Relaxed crystal structures

Mn2GaAl (I4/mmm), relaxed in r2SCAN:
{"group": "I4/mmm", "cell": {"a": 3.916, "c": 7.295}, "sites": [["Mn", "4d", 0, 0.5, 0.25], ["Ga", "2a", 0, 0, 0], ["Al", "2b", 0, 0, 0.5]]}

Cu2MnSb (R-3m), relaxed in r2SCAN:
{"group": "R-3m", "cell": {"a": 4.263, "c": 12.12}, "sites": [["Cu", "6c", 0, 0, 0.2665], ["Mn", "3a", 0, 0, 0], ["Sb", "3b", 0, 0, 0.5]]}

Os2MnAl (Fm-3m), relaxed in r2SCAN:
{"group": "Fm-3m", "cell": {"a": 5.963}, "sites": [["Os", "8c", 0.25, 0.25, 0.25], ["Mn", "4a", 0, 0, 0], ["Al", "4b", 0.5, 0.5, 0.5]]}

Mn2PtZn (I4/mmm), relaxed in r2SCAN:
{"group": "I4/mmm", "cell": {"a": 4.518, "c": 5.757}, "sites": [["Mn", "4d", 0, 0.5, 0.25], ["Pt", "2a", 0, 0, 0], ["Zn", "2b", 0, 0, 0.5]]}

Mn2PtAl (I4/mmm), relaxed in r2SCAN:
{"group": "I4/mmm", "cell": {"a": 4.61, "c": 5.539}, "sites": [["Mn", "4d", 0, 0.5, 0.25], ["Pt", "2a", 0, 0, 0], ["Al", "2b", 0, 0, 0.5]]}
